Relaxed structures from a DFT study of an O vacancy near the interface of monoclinic HfO2(001) on amorphous SiO2

They can include metastable forms and reference structures, such as a clean host or a free molecule. Learned potentials proposed many of the starting structures, and made any amorphous part.

A periodic cell (Hf50O177Si39), relaxed in HSE06:
266
Lattice="11.4649 0 0 0.1224 11.5557 0 0 0 26.6217" pbc="T T T"
O 10.507 1.824 0.115
O 0.53 4.082 0.065
O 2.878 8.653 0.087
O 7.94 8.819 0.094
O 3.462 11.331 0.099
O 1.195 6.739 0.226
O 6.165 4.16 0.32
O 2.79 2.305 0.516
O 9.626 5.304 0.512
O 0.589 9.307 0.517
O 7.465 0.255 0.62
Hf 5.699 11.4 0.659
O 5.454 7.025 0.756
Hf 3.546 6.788 0.937
Hf 9.995 9.017 0.972
Hf 0.79 2.236 1.233
Hf 7.762 4.495 1.264
Hf 9.125 0.796 1.417
Hf 4.726 3.2 1.395
Hf 0.123 5.592 1.592
Hf 2.402 10.101 1.559
Hf 6.814 8.004 1.678
O 1.195 0.319 1.788
O 8.312 2.691 1.828
O 3.61 4.915 1.761
O 5.841 9.742 1.885
O 10.623 7.358 2.011
O 5.464 1.456 2.37
O 10.122 10.697 2.404
O 0.899 3.783 2.549
O 7.735 6.179 2.468
O 3.273 8.356 2.571
O 10.821 1.75 2.749
O 8.608 8.68 2.718
O 6.298 4.026 2.836
O 1.654 6.271 2.848
O 3.838 10.963 2.802
O 3.532 2.861 3.222
O 10.306 5.119 3.224
O 8.138 0.567 3.288
O 1.237 9.742 3.276
O 5.883 7.596 3.495
Hf 0.205 0.005 3.665
Hf 7.137 2.296 3.695
Hf 2.615 4.627 3.703
Hf 9.484 6.979 3.714
Hf 4.825 9.358 3.756
Hf 3.957 1.062 4.032
Hf 1.758 7.941 4.144
Hf 8.653 10.31 4.108
Hf 10.851 3.362 4.163
Hf 6.304 5.701 4.181
O 1.922 0.798 4.419
O 8.847 3.039 4.525
O 4.308 5.409 4.484
O 6.639 10.056 4.462
O 11.213 7.566 4.584
O 5.849 1.33 5.048
O 1.294 3.655 5.102
O 8.204 5.95 5.12
O 10.53 10.569 5.06
O 3.63 8.269 5.168
O 11.141 1.485 5.355
O 6.595 3.795 5.391
O 2.06 6.095 5.442
O 8.939 8.405 5.367
O 4.364 10.735 5.363
O 3.58 2.063 5.888
O 1.351 8.996 5.931
O 8.263 11.322 5.931
O 10.487 4.409 5.956
O 5.943 6.603 6.056
Hf 1.583 1.755 6.29
Hf 10.837 8.649 6.347
Hf 6.263 10.992 6.303
Hf 8.472 4.062 6.352
Hf 3.92 6.372 6.393
Hf 9.874 0.45 6.738
Hf 5.295 2.772 6.717
Hf 0.758 5.082 6.797
Hf 7.685 7.37 6.789
Hf 3.093 9.675 6.759
O 4.327 4.541 7.132
O 6.686 9.144 7.086
O 2.127 11.467 7.064
O 8.953 2.263 7.172
O 11.331 6.893 7.265
O 6.184 1.072 7.692
O 1.625 3.372 7.704
O 10.856 10.303 7.667
O 8.561 5.67 7.767
O 3.98 7.98 7.778
O 0.083 1.304 7.97
O 6.999 3.635 7.993
O 9.339 8.215 8.012
O 4.766 10.555 7.95
O 2.439 5.923 8.092
O 8.796 0.116 8.535
O 4.231 2.446 8.503
O 1.992 9.321 8.541
O 11.127 4.723 8.616
O 6.665 7.069 8.676
Hf 5.671 8.852 8.93
Hf 1.087 11.151 8.901
Hf 7.849 1.89 8.952
Hf 3.289 4.205 8.991
Hf 10.227 6.542 9.066
Hf 4.668 0.644 9.316
Hf 0.098 2.905 9.372
Hf 7.122 5.214 9.407
Hf 9.383 9.855 9.361
Hf 2.473 7.578 9.473
O 2.681 0.314 9.697
O 7.378 9.61 9.694
O 5.076 4.956 9.792
O 9.582 2.447 9.896
O 0.541 7.04 9.992
O 11.274 10.164 10.226
O 1.925 3.259 10.291
O 6.495 0.901 10.352
O 8.968 5.414 10.389
O 4.437 7.782 10.388
O 5.113 10.25 10.536
O 0.455 1.039 10.584
O 7.266 3.341 10.565
O 2.837 5.624 10.748
O 9.717 7.982 10.661
O 4.209 1.834 11.007
O 8.98 10.978 11.127
O 2.127 8.795 11.161
O 11.163 3.878 11.265
O 6.75 6.135 11.434
Hf 4.792 6.014 11.502
Hf 2.312 1.28 11.579
Hf 9.104 3.615 11.609
Hf 7.067 10.474 11.608
Hf 0.108 8.3 11.716
Hf 10.623 0.016 11.853
Hf 3.885 9.464 11.947
Hf 5.955 2.209 11.962
Hf 1.355 4.711 11.973
Hf 8.46 7.022 12.341
O 7.561 8.749 12.286
O 3.041 11.148 12.281
O 4.869 4.079 12.586
O 1.445 6.875 12.669
O 11.014 9.875 12.734
O 9.615 1.693 12.812
O 2.372 3.079 12.838
O 7.241 0.619 12.902
O 4.008 7.514 12.989
O 7.545 3.056 13.085
O 9.336 4.945 13.071
O 10.475 7.078 13.058
O 5.485 10.345 13.13
O 0.711 0.689 13.174
O 4.848 1.409 13.479
Si 3.634 3.776 13.608
Si 8.222 1.69 13.664
O 2.941 5.274 13.716
Si 10.784 5.487 13.7
Si 2.68 6.886 13.692
Si 5.206 11.542 14.219
O 8.031 6.943 14.278
O 1.614 9.861 14.3
Si 0.854 11.329 14.498
O 3.89 3.252 15.062
O 2.354 7.497 15.138
O 3.962 10.98 15.066
O 10.821 11.057 15.105
O 8.197 1.662 15.286
O 6.161 0.18 15.413
O 10.733 5.289 15.355
O 9.025 9.066 15.499
Si 1.634 8.874 15.598
O 1.579 0.462 15.713
Si 8.301 7.609 15.695
O 0.099 8.689 16.013
Si 10.36 9.786 16.015
Si 6.891 1.338 16.245
Si 2.965 11.168 16.295
O 6.898 7.795 16.448
O 6.007 2.697 16.466
Si 4.611 3.52 16.475
O 4.727 5.129 16.618
O 2.462 9.675 16.739
O 9.17 6.735 16.767
Si 10.427 5.739 16.889
O 3.515 0.38 17.532
O 0.257 6.515 17.474
O 10.151 10.311 17.509
O 3.558 3.014 17.577
O 4.649 7.674 17.576
O 7.224 0.752 17.715
Si 4.251 6.118 17.826
Si 6.154 8.28 17.769
O 6.376 9.864 17.87
O 10.155 4.595 18.062
O 2.687 6.002 18.113
Si 3.125 1.698 18.391
O 1.547 1.654 18.687
Si 1.248 6.354 18.727
Si 7.049 11.058 18.727
O 5.07 5.575 19.104
Si 10.058 10.576 19.084
O 6.68 7.659 19.183
O 10.766 0.354 19.428
O 8.473 10.693 19.428
Si 10.757 4.346 19.582
O 1.326 7.704 19.592
O 4.001 1.721 19.728
O 0.687 5.167 19.667
Si 0.418 1.437 19.831
O 11.07 2.814 19.945
O 10.761 9.372 19.913
O 5.939 11.347 19.862
Si 6.152 6.367 19.989
O 7.378 5.387 20.284
O 1.838 10.098 20.45
Si 0.74 8.896 20.482
Si 4.841 0.755 20.701
O 9.795 4.83 20.798
O 1.202 0.973 21.192
O 5.408 6.745 21.386
O 5.879 1.661 21.532
Si 8.357 4.976 21.493
Si 2.213 11.21 21.581
O 3.817 11.518 21.563
O 5.241 4.14 21.974
O 0.564 8.455 22.037
O 7.781 3.569 22.127
Si 6.284 2.965 22.369
Si 5.039 5.654 22.519
O 8.333 6.172 22.616
O 1.725 10.582 23.014
O 3.559 5.784 23.092
Si 0.752 9.31 23.397
O 6.036 5.842 23.775
O 6.09 2.463 23.907
Si 7.435 6.601 23.917
O 10.782 9.8 23.933
O 7.152 8.161 24.211
O 10.153 0.687 24.336
O 11.235 2.98 24.432
O 1.738 4.633 24.379
O 8.294 10.404 24.488
O 3.549 1.437 24.596
Si 3.241 5.158 24.558
O 1.331 8.394 24.597
O 10.753 5.506 24.762
Si 9.822 10.752 24.795
Si 4.835 2.427 24.903
O 4.182 3.891 24.94
Si 0.35 4.347 25.075
Si 11.104 1.603 25.217
O 8.183 6.019 25.232
Si 7.29 9.394 25.273
O 1.144 1.078 25.679
O 3.456 6.219 25.696
O 5.962 10.182 25.701
Si 9.699 6.21 25.758
Si 2.779 1.102 25.985
O 10.155 7.714 26.012
Si 1.38 8.217 26.196
O 5.228 1.829 26.376
O 9.98 10.748 26.412

A periodic cell (Hf50O177Si39, charge -1, net moment 1 μB), relaxed in HSE06:
266
Lattice="11.4649 0 0 0.1224 11.5557 0 0 0 26.6217" pbc="T T T"
O 10.51 1.825 0.119
O 0.532 4.083 0.067
O 2.87 8.651 0.09
O 7.936 8.816 0.095
O 3.462 11.332 0.093
O 1.179 6.739 0.217
O 6.173 4.161 0.322
O 2.786 2.306 0.512
O 9.629 5.304 0.512
O 0.583 9.311 0.52
O 7.462 0.254 0.624
Hf 5.695 11.405 0.68
O 5.439 7.027 0.764
Hf 3.531 6.788 0.962
Hf 9.99 9.018 0.981
Hf 0.79 2.238 1.242
Hf 7.766 4.491 1.272
Hf 9.124 0.796 1.425
Hf 4.734 3.2 1.404
Hf 0.122 5.592 1.599
Hf 2.405 10.106 1.561
Hf 6.809 7.995 1.684
O 1.197 0.323 1.783
O 8.317 2.688 1.825
O 3.616 4.906 1.76
O 5.848 9.739 1.886
O 10.617 7.355 2.005
O 5.466 1.449 2.363
O 10.124 10.694 2.4
O 7.737 6.175 2.471
O 0.9 3.783 2.554
O 3.278 8.362 2.566
O 10.821 1.75 2.749
O 8.607 8.677 2.715
O 6.301 4.019 2.838
O 1.675 6.275 2.818
O 3.849 10.967 2.792
O 3.54 2.861 3.227
O 10.313 5.122 3.229
O 8.143 0.567 3.292
O 1.244 9.747 3.271
O 5.883 7.591 3.496
Hf 0.211 0.01 3.67
Hf 7.141 2.297 3.712
Hf 2.612 4.624 3.708
Hf 9.481 6.98 3.721
Hf 4.83 9.359 3.759
Hf 3.963 1.062 4.045
Hf 1.761 7.94 4.141
Hf 8.656 10.306 4.114
Hf 10.846 3.361 4.18
Hf 6.306 5.696 4.195
O 1.928 0.803 4.413
O 8.845 3.051 4.52
O 4.311 5.397 4.481
O 6.644 10.048 4.457
O 11.216 7.571 4.561
O 5.855 1.331 5.042
O 10.537 10.569 5.049
O 1.298 3.653 5.108
O 8.209 5.945 5.126
O 3.632 8.268 5.155
O 11.147 1.482 5.346
O 6.598 3.794 5.399
O 2.056 6.089 5.409
O 8.941 8.399 5.36
O 4.373 10.738 5.352
O 3.587 2.061 5.903
O 1.351 8.984 5.915
O 8.272 11.305 5.931
O 10.487 4.391 5.97
O 5.942 6.597 6.054
Hf 1.585 1.758 6.302
Hf 10.838 8.637 6.346
Hf 6.271 10.973 6.312
Hf 8.465 4.073 6.378
Hf 3.912 6.364 6.39
Hf 9.891 0.437 6.735
Hf 5.304 2.772 6.745
Hf 0.764 5.082 6.811
Hf 7.682 7.361 6.809
Hf 3.092 9.673 6.755
O 2.129 11.467 7.039
O 8.952 2.25 7.136
O 4.349 4.545 7.146
O 6.69 9.131 7.09
O 11.3 6.871 7.229
O 10.867 10.289 7.647
O 6.193 1.058 7.668
O 1.634 3.365 7.719
O 8.558 5.668 7.787
O 3.984 7.972 7.756
O 4.769 10.535 7.939
O 0.094 1.302 7.958
O 7.004 3.634 8.011
O 2.435 5.927 8.027
O 9.336 8.214 8.002
O 8.82 0.102 8.525
O 4.26 2.445 8.544
O 1.993 9.335 8.496
O 11.153 4.731 8.641
O 6.651 7.053 8.684
Hf 7.896 1.89 8.924
Hf 1.084 11.134 8.887
Hf 3.3 4.223 9.007
Hf 5.643 8.824 8.957
Hf 10.21 6.539 9.071
Hf 4.694 0.614 9.308
Hf 0.156 2.912 9.405
Hf 9.368 9.832 9.365
Hf 7.059 5.233 9.504
Hf 2.485 7.575 9.46
O 2.699 0.283 9.671
O 7.373 9.574 9.705
O 9.628 2.455 9.863
O 5.048 4.894 9.86
O 0.497 7.144 9.913
O 11.248 10.16 10.207
O 6.578 0.867 10.27
O 2.026 3.192 10.316
O 8.969 5.412 10.438
O 4.401 7.809 10.378
O 5.139 10.267 10.525
O 0.463 1.003 10.561
O 7.324 3.301 10.552
O 2.723 5.755 10.614
O 9.663 7.971 10.657
O 4.307 1.655 11.084
O 2.094 8.849 11.105
O 8.961 10.957 11.144
O 11.27 3.801 11.302
Hf 2.309 1.232 11.548
O 6.693 6.047 11.489
Hf 9.227 3.622 11.611
Hf 7.059 10.445 11.608
Hf 4.606 5.841 11.674
Hf 0.091 8.272 11.698
Hf 6.118 2.219 11.824
Hf 10.749 11.539 11.837
Hf 3.849 9.45 11.888
Hf 1.577 4.68 12.039
Hf 8.402 6.97 12.337
O 7.524 8.723 12.314
O 3.021 11.141 12.333
O 5.016 3.833 12.622
O 1.443 6.97 12.677
O 11.011 9.852 12.729
O 9.626 1.628 12.815
O 7.183 0.672 12.897
O 2.491 2.88 12.901
O 10.455 7.042 13.031
O 4.004 7.713 13.021
O 7.619 3.069 13.063
O 9.447 4.873 13.11
O 5.461 10.473 13.104
O 0.675 0.65 13.175
O 3.195 5.41 13.375
O 4.742 1.553 13.622
Si 3.953 3.052 13.585
Si 8.238 1.696 13.655
Si 10.89 5.481 13.691
Si 2.718 6.935 13.657
Si 5.027 0.019 14.243
O 7.992 6.872 14.285
O 1.6 9.831 14.316
Si 0.814 11.283 14.487
O 3.822 3.432 15.11
O 3.923 11.01 15.092
O 10.785 11.003 15.107
O 2.358 7.449 15.153
O 8.19 1.666 15.281
O 6.122 0.239 15.404
O 10.782 5.302 15.367
O 9.014 8.995 15.496
Si 1.632 8.826 15.596
O 1.517 0.432 15.721
Si 8.274 7.545 15.693
O 0.094 8.645 16.019
Si 10.344 9.724 16.009
Si 6.879 1.382 16.236
Si 2.903 11.156 16.312
O 5.995 2.741 16.436
Si 4.605 3.588 16.494
O 6.883 7.777 16.468
O 4.778 5.176 16.715
O 2.443 9.649 16.745
O 9.126 6.666 16.773
Si 10.421 5.716 16.886
O 3.452 0.385 17.542
O 0.201 6.532 17.529
O 10.12 10.251 17.506
O 3.578 3.035 17.602
O 4.634 7.722 17.62
O 7.199 0.787 17.707
Si 6.153 8.299 17.78
Si 4.23 6.168 17.876
O 6.394 9.884 17.856
O 10.161 4.556 18.058
O 2.658 6.031 18.111
Si 3.107 1.722 18.39
O 1.528 1.718 18.689
Si 1.222 6.349 18.748
Si 7.047 11.085 18.717
Si 10.053 10.572 19.068
O 4.996 5.658 19.201
O 6.673 7.698 19.209
O 10.782 0.346 19.376
O 8.472 10.735 19.422
Si 10.745 4.332 19.583
O 1.302 7.686 19.632
O 3.975 1.719 19.733
O 0.685 5.138 19.676
Si 0.405 1.443 19.822
O 10.745 9.384 19.93
O 5.933 11.362 19.854
O 11.03 2.799 19.978
Si 6.138 6.419 20.032
O 7.355 5.413 20.285
Si 0.72 8.895 20.497
O 1.83 10.086 20.454
Si 4.827 0.761 20.697
O 9.775 4.844 20.786
O 1.191 0.963 21.177
O 5.856 1.679 21.526
Si 8.34 4.988 21.486
O 5.446 6.795 21.455
Si 2.205 11.206 21.577
O 3.81 11.512 21.56
O 5.235 4.168 21.98
O 7.767 3.576 22.112
O 0.544 8.463 22.053
Si 6.269 2.981 22.366
Si 5.044 5.676 22.551
O 8.321 6.176 22.618
O 1.718 10.588 23.014
O 3.56 5.807 23.111
Si 0.743 9.32 23.409
O 6.04 5.83 23.812
O 6.082 2.471 23.901
Si 7.433 6.605 23.93
O 10.774 9.814 23.939
O 7.144 8.165 24.215
O 10.14 0.697 24.342
O 11.236 2.981 24.434
O 1.735 4.636 24.375
O 8.285 10.406 24.491
O 3.547 1.442 24.595
Si 3.235 5.166 24.571
O 1.326 8.405 24.601
O 10.753 5.508 24.763
Si 9.81 10.761 24.803
Si 4.831 2.433 24.907
O 4.179 3.896 24.936
Si 0.35 4.349 25.08
Si 11.103 1.605 25.221
O 8.19 6.024 25.236
Si 7.282 9.398 25.283
O 1.143 1.071 25.667
O 3.444 6.219 25.713
O 5.956 10.188 25.708
Si 9.705 6.216 25.764
Si 2.776 1.103 25.985
O 10.155 7.722 26.006
Si 1.372 8.22 26.202
O 5.228 1.834 26.375
O 9.973 10.753 26.416

A periodic cell (Hf50O177Si39, charge -1, net moment 1 μB), relaxed in HSE06:
266
Lattice="11.4649 0 0 0.1224 11.5557 0 0 0 26.6217" pbc="T T T"
O 10.511 1.821 0.115
O 0.529 4.082 0.065
O 2.875 8.653 0.089
O 7.939 8.819 0.094
O 3.466 11.332 0.097
O 1.185 6.74 0.217
O 6.173 4.164 0.321
O 2.788 2.307 0.513
O 9.626 5.306 0.509
O 0.587 9.31 0.517
O 7.466 0.256 0.616
Hf 5.699 11.405 0.674
O 5.444 7.031 0.759
Hf 3.537 6.79 0.958
Hf 9.994 9.018 0.98
Hf 0.791 2.235 1.239
Hf 7.766 4.493 1.271
Hf 9.124 0.796 1.422
Hf 4.734 3.202 1.403
Hf 0.123 5.593 1.597
Hf 2.403 10.103 1.564
Hf 6.811 8.001 1.685
O 1.198 0.321 1.785
O 8.318 2.689 1.825
O 3.616 4.91 1.759
O 5.846 9.744 1.886
O 10.624 7.359 2.011
O 5.465 1.449 2.362
O 10.123 10.695 2.399
O 0.9 3.783 2.548
O 7.734 6.178 2.467
O 3.275 8.359 2.569
O 10.822 1.748 2.748
O 8.609 8.677 2.718
O 6.3 4.019 2.836
O 1.666 6.273 2.831
O 3.842 10.963 2.798
O 3.538 2.861 3.223
O 10.306 5.119 3.219
O 8.138 0.566 3.286
O 1.237 9.742 3.272
O 5.88 7.594 3.493
Hf 0.207 0.007 3.673
Hf 7.14 2.296 3.708
Hf 2.614 4.626 3.709
Hf 9.484 6.98 3.723
Hf 4.827 9.36 3.763
Hf 3.958 1.062 4.042
Hf 1.759 7.94 4.149
Hf 8.654 10.309 4.117
Hf 10.85 3.362 4.172
Hf 6.305 5.699 4.191
O 1.924 0.797 4.417
O 8.848 3.041 4.521
O 4.31 5.404 4.479
O 6.641 10.05 4.46
O 11.216 7.554 4.585
O 5.851 1.332 5.042
O 1.295 3.655 5.094
O 8.207 5.951 5.117
O 10.534 10.571 5.055
O 3.63 8.27 5.164
O 11.144 1.486 5.352
O 6.6 3.796 5.392
O 2.061 6.093 5.425
O 8.947 8.405 5.366
O 4.368 10.737 5.358
O 3.581 2.06 5.892
O 1.35 8.994 5.921
O 8.264 11.321 5.924
O 10.486 4.412 5.951
O 5.943 6.604 6.049
Hf 1.581 1.754 6.303
Hf 6.264 10.986 6.312
Hf 8.472 4.061 6.367
Hf 3.917 6.37 6.396
Hf 10.84 8.642 6.36
Hf 9.876 0.446 6.748
Hf 5.297 2.774 6.732
Hf 0.76 5.081 6.806
Hf 7.687 7.366 6.803
Hf 3.091 9.67 6.769
O 4.339 4.547 7.133
O 6.697 9.145 7.087
O 2.132 11.464 7.058
O 8.95 2.257 7.159
O 11.344 6.897 7.282
O 6.18 1.065 7.68
O 1.626 3.374 7.686
O 10.855 10.294 7.661
O 8.561 5.667 7.765
O 3.986 7.971 7.772
O 4.767 10.543 7.942
O 0.089 1.292 7.966
O 6.999 3.632 7.997
O 9.342 8.205 8.013
O 2.433 5.924 8.062
O 8.787 0.101 8.522
O 4.247 2.457 8.514
O 1.986 9.309 8.523
O 11.12 4.714 8.61
O 6.662 7.064 8.665
Hf 5.669 8.846 8.941
Hf 1.1 11.142 8.912
Hf 7.849 1.888 8.958
Hf 3.296 4.222 9.006
Hf 10.229 6.528 9.085
Hf 4.669 0.641 9.322
Hf 0.113 2.9 9.389
Hf 7.102 5.215 9.436
Hf 9.384 9.849 9.365
Hf 2.487 7.557 9.49
O 2.689 0.303 9.693
O 7.384 9.579 9.71
O 5.08 4.951 9.821
O 9.574 2.425 9.875
O 0.551 6.968 10.05
O 11.27 10.156 10.219
O 6.518 0.892 10.337
O 1.975 3.211 10.254
O 8.966 5.402 10.382
O 4.441 7.801 10.381
O 5.127 10.273 10.52
O 0.465 1.023 10.576
O 7.274 3.332 10.568
O 2.879 5.701 10.681
O 9.724 7.972 10.661
O 4.234 1.782 11.021
O 2.109 8.823 11.126
O 8.987 10.978 11.12
O 11.155 3.742 11.272
O 6.727 6.159 11.434
Hf 2.302 1.353 11.591
Hf 9.122 3.606 11.612
Hf 4.75 6.012 11.561
Hf 7.075 10.471 11.613
Hf 0.1 8.297 11.736
Hf 10.632 0.025 11.846
Hf 1.259 4.845 11.902
Hf 3.854 9.531 11.914
Hf 5.974 2.197 11.961
O 7.592 8.77 12.326
O 3.026 11.208 12.306
Hf 8.448 7.018 12.367
O 4.931 4.008 12.515
O 1.468 6.967 12.731
O 11.035 9.895 12.738
O 9.626 1.676 12.821
O 2.388 3.113 12.828
O 7.259 0.606 12.91
O 9.327 4.987 13.035
O 4.025 7.691 12.986
O 7.57 3.048 13.091
O 10.434 7.157 13.128
O 5.483 10.377 13.11
O 0.693 0.696 13.189
O 4.881 1.439 13.521
Si 3.66 3.807 13.526
O 3.258 5.422 13.527
Si 8.235 1.681 13.667
Si 10.803 5.523 13.651
Si 2.747 6.966 13.685
Si 5.214 11.553 14.218
O 7.96 6.912 14.295
O 1.627 9.848 14.307
Si 0.851 11.313 14.491
O 3.881 3.37 15.021
O 3.972 10.986 15.072
O 10.828 11.027 15.125
O 2.413 7.487 15.171
O 8.2 1.66 15.292
O 10.699 5.283 15.325
O 6.173 0.157 15.421
O 9.039 9.021 15.481
Si 1.659 8.859 15.603
O 1.574 0.451 15.712
Si 8.281 7.584 15.694
O 0.123 8.661 16.019
Si 10.369 9.741 16.008
Si 6.883 1.341 16.231
Si 2.964 11.166 16.289
O 5.984 2.696 16.431
Si 4.604 3.548 16.438
O 6.894 7.814 16.471
O 4.753 5.146 16.656
O 2.471 9.674 16.747
O 9.141 6.708 16.773
Si 10.406 5.715 16.855
O 3.502 0.38 17.535
O 3.544 3.018 17.528
O 0.234 6.487 17.458
O 10.128 10.242 17.51
O 4.638 7.691 17.596
O 7.209 0.779 17.716
Si 4.24 6.134 17.842
Si 6.143 8.299 17.781
O 6.359 9.884 17.88
O 10.137 4.571 18.042
O 2.672 6.01 18.111
Si 3.116 1.717 18.362
O 1.54 1.685 18.672
Si 1.222 6.341 18.71
Si 7.039 11.082 18.722
O 5.032 5.61 19.146
Si 10.046 10.567 19.069
O 6.665 7.686 19.202
O 10.769 0.347 19.368
O 8.464 10.715 19.422
Si 10.736 4.335 19.56
O 1.28 7.691 19.581
O 3.991 1.752 19.705
O 0.67 5.149 19.652
Si 0.404 1.437 19.799
O 11.039 2.802 19.937
O 10.739 9.385 19.94
O 5.934 11.374 19.862
Si 6.135 6.395 20.008
O 7.358 5.406 20.284
O 1.829 10.08 20.439
Si 0.72 8.887 20.48
Si 4.821 0.781 20.682
O 9.776 4.83 20.778
O 1.176 0.961 21.163
O 5.413 6.776 21.416
O 5.847 1.685 21.529
Si 8.344 4.984 21.483
O 3.795 11.534 21.534
Si 2.196 11.207 21.558
O 5.229 4.163 21.98
O 0.563 8.447 22.038
O 7.767 3.577 22.116
Si 6.268 2.982 22.368
Si 5.035 5.675 22.536
O 8.327 6.177 22.611
O 1.717 10.584 22.997
O 3.555 5.806 23.107
Si 0.748 9.312 23.393
O 6.038 5.846 23.789
O 6.086 2.474 23.904
Si 7.437 6.608 23.919
O 10.777 9.803 23.922
O 7.152 8.168 24.211
O 10.153 0.688 24.335
O 11.238 2.978 24.433
O 1.736 4.636 24.378
O 8.292 10.407 24.488
O 3.551 1.442 24.596
Si 3.236 5.166 24.569
O 1.331 8.406 24.596
O 10.752 5.506 24.76
Si 9.82 10.752 24.795
Si 4.833 2.434 24.907
O 4.181 3.898 24.936
Si 0.35 4.346 25.078
Si 11.108 1.601 25.219
O 8.189 6.024 25.226
Si 7.288 9.399 25.279
O 1.148 1.07 25.669
O 3.448 6.221 25.709
O 5.96 10.188 25.704
Si 9.703 6.214 25.759
Si 2.78 1.102 25.986
O 10.156 7.719 26.007
Si 1.377 8.22 26.198
O 5.23 1.836 26.376
O 9.982 10.745 26.408
